Relaxed crystal structures

Fe2Ge (P-3m1), relaxed in r2SCAN:
{"group": "P-3m1", "cell": {"a": 4.109, "c": 5.051}, "sites": [["Fe", "1a", 0, 0, 0], ["Fe", "1b", 0, 0, 0.5], ["Fe", "2d", "1/3", "2/3", 0.2033], ["Ge", "2d", "1/3", "2/3", 0.7131]]}
